Relaxed structures from a DFT study of the reaction H* + H* → H2(g) (recombinative desorption) at two neighbouring top atoms (Ga-H and Ga-H) on H-covered GaN(0001)

They can include metastable forms and reference structures, such as a clean host or a free molecule. Learned potentials proposed many of the starting structures, and made any amorphous part.

A slab (B3F9Ga48H18N48), relaxed in r2SCAN+rVV10 with the first 45 atoms held:
126
Lattice="11.0051 0 0 -5.5026 9.5307 0 0 0 25" pbc="T T F"
F 3.091 1.156 6
F 8.459 2.099 6
F -0.544 3.099 6
F -2.412 4.332 6
F 2.956 5.276 6
F 4.958 6.276 6
F 3.091 7.509 6
F -2.546 8.453 6
F -0.544 9.453 6
B 3.668 0 6.457
B -1.834 3.177 6.457
B 3.668 6.354 6.457
H 9.171 0 6.987
H 0.917 1.588 6.987
H 6.42 1.588 6.987
H 3.668 3.177 6.987
H 0.917 4.765 6.987
H 6.42 4.765 6.987
H -1.834 6.354 6.987
H -4.585 7.942 6.987
H 0.917 7.942 6.987
N 3.668 0 7.997
N 9.171 0 7.997
N 0.917 1.588 7.997
N 6.42 1.588 7.997
N -1.834 3.177 7.997
N 3.668 3.177 7.997
N 0.917 4.765 7.997
N 6.42 4.765 7.997
N -1.834 6.354 7.997
N 3.668 6.354 7.997
N -4.585 7.942 7.997
N 0.917 7.942 7.997
Ga 1.834 0 8.635
Ga 7.337 0 8.635
Ga -0.917 1.588 8.635
Ga 4.586 1.588 8.635
Ga 1.834 3.177 8.635
Ga 7.337 3.177 8.635
Ga -0.917 4.765 8.635
Ga 4.585 4.765 8.635
Ga -3.668 6.354 8.635
Ga 1.834 6.354 8.635
Ga -0.917 7.942 8.635
Ga 4.585 7.942 8.635
N 1.83 0 10.58
N 7.337 0 10.566
N -0.915 1.585 10.58
N 4.587 1.592 10.58
N 1.834 3.177 10.566
N 7.333 3.177 10.58
N -0.915 4.769 10.58
N 4.588 4.762 10.58
N -3.668 6.354 10.566
N 1.83 6.354 10.579
N -0.915 7.939 10.579
N 4.587 7.946 10.58
Ga 3.669 0 11.224
Ga 9.17 0 11.226
Ga 0.918 1.589 11.226
Ga 6.42 1.587 11.226
Ga -1.834 3.177 11.224
Ga 3.667 3.177 11.226
Ga 0.918 4.764 11.226
Ga 6.42 4.766 11.226
Ga -1.835 6.354 11.226
Ga 3.668 6.354 11.224
Ga -4.585 7.941 11.226
Ga 0.918 7.943 11.226
N 3.668 0 13.188
N 9.164 0 13.162
N 0.92 1.594 13.162
N 6.423 1.583 13.162
N -1.834 3.177 13.188
N 3.662 3.177 13.162
N 0.92 4.76 13.162
N 6.423 4.771 13.162
N -1.841 6.354 13.162
N 3.669 6.354 13.188
N -4.582 7.937 13.162
N 0.92 7.948 13.162
Ga 1.807 0 13.805
Ga -0.903 1.565 13.805
Ga 4.599 1.612 13.805
Ga 7.309 3.177 13.805
Ga 4.599 4.742 13.805
Ga -0.903 4.789 13.805
Ga 1.807 6.354 13.805
Ga -0.903 7.919 13.805
Ga 4.599 7.966 13.805
Ga 7.337 0 13.854
Ga 1.834 3.177 13.854
Ga -3.668 6.354 13.854
N 1.81 0 15.764
N 7.337 0 15.764
N -0.905 1.568 15.763
N 4.597 1.609 15.764
N 1.834 3.177 15.764
N 7.312 3.177 15.764
N 4.597 4.745 15.764
N -0.905 4.786 15.764
N -3.668 6.354 15.764
N 1.81 6.354 15.764
N -0.905 7.921 15.764
N 4.598 7.963 15.764
Ga 3.668 0 16.041
Ga -1.834 3.177 16.041
Ga 3.669 6.354 16.041
Ga 9.146 0 16.52
Ga 0.929 1.61 16.52
Ga 6.432 1.567 16.52
Ga 3.643 3.177 16.52
Ga 0.93 4.744 16.52
Ga 6.432 4.787 16.52
Ga -1.859 6.354 16.52
Ga -4.573 7.921 16.52
Ga 0.93 7.964 16.52
H 9.178 0 18.067
H 0.914 1.583 18.067
H 6.416 1.594 18.067
H 3.675 3.177 18.067
H 0.914 4.771 18.067
H 6.417 4.76 18.067
H -1.827 6.354 18.067
H -4.589 7.948 18.067
H 0.914 7.937 18.067

A slab (B3F9Ga48H16N48), relaxed in r2SCAN+rVV10 with the first 45 atoms held:
124
Lattice="11.0051 0 0 -5.5026 9.5307 0 0 0 25" pbc="T T F"
F 3.091 1.156 6
F 8.459 2.099 6
F -0.544 3.099 6
F -2.412 4.332 6
F 2.956 5.276 6
F 4.958 6.276 6
F 3.091 7.509 6
F -2.546 8.453 6
F -0.544 9.453 6
B 3.668 0 6.457
B -1.834 3.177 6.457
B 3.668 6.354 6.457
H 9.171 0 6.987
H 0.917 1.588 6.987
H 6.42 1.588 6.987
H 3.668 3.177 6.987
H 0.917 4.765 6.987
H 6.42 4.765 6.987
H -1.834 6.354 6.987
H -4.585 7.942 6.987
H 0.917 7.942 6.987
N 3.668 0 7.997
N 9.171 0 7.997
N 0.917 1.588 7.997
N 6.42 1.588 7.997
N -1.834 3.177 7.997
N 3.668 3.177 7.997
N 0.917 4.765 7.997
N 6.42 4.765 7.997
N -1.834 6.354 7.997
N 3.668 6.354 7.997
N -4.585 7.942 7.997
N 0.917 7.942 7.997
Ga 1.834 0 8.635
Ga 7.337 0 8.635
Ga -0.917 1.588 8.635
Ga 4.586 1.588 8.635
Ga 1.834 3.177 8.635
Ga 7.337 3.177 8.635
Ga -0.917 4.765 8.635
Ga 4.585 4.765 8.635
Ga -3.668 6.354 8.635
Ga 1.834 6.354 8.635
Ga -0.917 7.942 8.635
Ga 4.585 7.942 8.635
N 7.341 0.001 10.568
N 4.591 1.59 10.577
N 10.087 1.584 10.579
N 1.833 3.179 10.566
N 7.334 3.179 10.584
N -0.925 4.769 10.576
N 4.59 4.764 10.579
N 1.835 6.362 10.576
N 7.333 6.35 10.568
N -0.913 7.935 10.578
N 4.584 7.946 10.584
N -3.673 9.526 10.577
Ga 9.173 0.002 11.239
Ga 0.914 1.585 11.216
Ga 6.425 1.588 11.228
Ga -1.833 3.173 11.233
Ga 3.673 3.178 11.216
Ga 0.909 4.778 11.203
Ga 6.418 4.764 11.239
Ga -1.84 6.356 11.229
Ga 3.671 6.35 11.232
Ga 0.919 7.948 11.229
Ga 6.417 7.937 11.228
Ga -1.832 9.528 11.217
N 0.922 1.588 13.15
N 0.901 4.793 13.124
N 9.176 0.004 13.184
N 6.432 1.584 13.162
N -1.825 3.167 13.205
N 3.666 3.172 13.15
N 6.414 4.763 13.184
N 3.672 6.341 13.204
N -1.851 6.359 13.166
N 6.418 7.93 13.162
N 0.921 7.959 13.166
N -1.832 9.526 13.177
Ga -0.88 1.562 13.843
Ga 4.602 1.602 13.791
Ga 1.817 3.205 13.768
Ga 7.317 3.172 13.82
Ga 4.59 4.721 13.842
Ga -0.91 4.795 13.802
Ga 1.805 6.362 13.802
Ga -0.905 7.922 13.814
Ga 4.599 7.957 13.819
Ga -3.689 9.524 13.792
Ga 7.343 0.005 13.866
Ga 7.329 6.351 13.866
N 4.613 1.589 15.747
N 1.786 3.26 15.653
N -3.683 9.508 15.746
N 7.357 0.01 15.778
N -0.839 1.567 15.845
N 7.334 3.17 15.778
N 4.565 4.688 15.845
N -0.923 4.8 15.757
N 7.318 6.341 15.777
N 1.807 6.376 15.757
N -0.903 7.919 15.775
N 4.593 7.942 15.778
Ga -1.809 3.171 16.063
Ga 3.66 6.33 16.063
Ga -1.832 9.525 16.083
Ga 6.441 1.57 16.525
Ga 1.085 1.651 16.523
Ga 3.531 3.065 16.51
Ga 0.908 4.781 16.492
Ga 6.431 4.764 16.546
Ga -1.871 6.355 16.525
Ga 6.425 7.915 16.525
Ga 0.935 7.975 16.525
Ga 3.665 9.522 16.547
H 0.9 4.797 18.039
H 6.396 1.603 18.072
H 6.445 4.741 18.095
H -1.839 6.353 18.073
H 0.92 7.945 18.073
H -4.586 7.968 18.072
H 3.676 9.495 18.095

A slab (B3F9Ga48H16N48), relaxed in r2SCAN+rVV10 with the first 45 atoms held:
124
Lattice="11.0051 0 0 -5.5026 9.5307 0 0 0 25" pbc="T T F"
F 3.091 1.156 6
F 8.459 2.099 6
F -0.544 3.099 6
F -2.412 4.332 6
F 2.956 5.276 6
F 4.958 6.276 6
F 3.091 7.509 6
F -2.546 8.453 6
F -0.544 9.453 6
B 3.668 0 6.457
B -1.834 3.177 6.457
B 3.668 6.354 6.457
H 9.171 0 6.987
H 0.917 1.588 6.987
H 6.42 1.588 6.987
H 3.668 3.177 6.987
H 0.917 4.765 6.987
H 6.42 4.765 6.987
H -1.834 6.354 6.987
H -4.585 7.942 6.987
H 0.917 7.942 6.987
N 3.668 0 7.997
N 9.171 0 7.997
N 0.917 1.588 7.997
N 6.42 1.588 7.997
N -1.834 3.177 7.997
N 3.668 3.177 7.997
N 0.917 4.765 7.997
N 6.42 4.765 7.997
N -1.834 6.354 7.997
N 3.668 6.354 7.997
N -4.585 7.942 7.997
N 0.917 7.942 7.997
Ga 1.834 0 8.635
Ga 7.337 0 8.635
Ga -0.917 1.588 8.635
Ga 4.586 1.588 8.635
Ga 1.834 3.177 8.635
Ga 7.337 3.177 8.635
Ga -0.917 4.765 8.635
Ga 4.585 4.765 8.635
Ga -3.668 6.354 8.635
Ga 1.834 6.354 8.635
Ga -0.917 7.942 8.635
Ga 4.585 7.942 8.635
N 7.338 0 10.566
N -0.915 1.585 10.58
N 4.589 1.592 10.579
N 1.834 3.177 10.566
N 7.333 3.177 10.58
N -0.918 4.769 10.578
N 4.588 4.762 10.58
N 1.831 6.356 10.578
N 7.336 6.353 10.566
N -0.914 7.938 10.579
N 4.587 7.946 10.58
N -3.673 9.529 10.579
Ga 3.669 -0.001 11.222
Ga 9.17 0 11.229
Ga 0.917 1.588 11.224
Ga 6.422 1.588 11.227
Ga -1.834 3.176 11.226
Ga 3.669 3.177 11.224
Ga 0.915 4.768 11.22
Ga 6.42 4.766 11.229
Ga -1.837 6.355 11.228
Ga 3.669 6.353 11.226
Ga 0.918 7.945 11.228
Ga 6.419 7.94 11.227
N 9.167 0 13.167
N 0.921 1.592 13.161
N 6.426 1.583 13.162
N -1.831 3.175 13.192
N 3.664 3.176 13.161
N 0.915 4.77 13.152
N 6.422 4.769 13.167
N -1.843 6.356 13.164
N 3.668 6.35 13.192
N 6.421 7.934 13.162
N 0.92 7.951 13.164
N -1.834 9.53 13.185
Ga -0.9 1.564 13.814
Ga 4.601 1.608 13.802
Ga 1.829 3.186 13.831
Ga 7.312 3.176 13.81
Ga 4.599 4.738 13.814
Ga -0.905 4.791 13.806
Ga 1.806 6.356 13.806
Ga -0.904 7.92 13.81
Ga 4.598 7.963 13.81
Ga -3.693 9.527 13.801
Ga 7.338 0.001 13.859
Ga 7.335 6.353 13.859
N 1.818 3.206 15.74
N 7.342 0.001 15.769
N -0.899 1.564 15.785
N 4.608 1.598 15.762
N 7.319 3.176 15.768
N 4.598 4.737 15.785
N -0.91 4.791 15.764
N 7.333 6.35 15.769
N 1.808 6.361 15.763
N -0.904 7.919 15.769
N 4.595 7.957 15.768
N -3.688 9.516 15.763
Ga -1.827 3.177 16.05
Ga 3.664 6.348 16.05
Ga -1.833 9.528 16.058
Ga 0.965 1.617 16.531
Ga 6.44 1.568 16.525
Ga 3.62 3.15 16.53
Ga 0.921 4.759 16.521
Ga 6.436 4.781 16.53
Ga -1.862 6.355 16.524
Ga 6.427 7.915 16.525
Ga 0.93 7.967 16.524
Ga 3.647 9.524 16.53
H 6.426 1.595 18.072
H 0.897 4.8 18.067
H 6.434 4.755 18.078
H -1.831 6.355 18.071
H 0.915 7.94 18.071
H 6.411 7.94 18.072
H 3.671 9.514 18.078
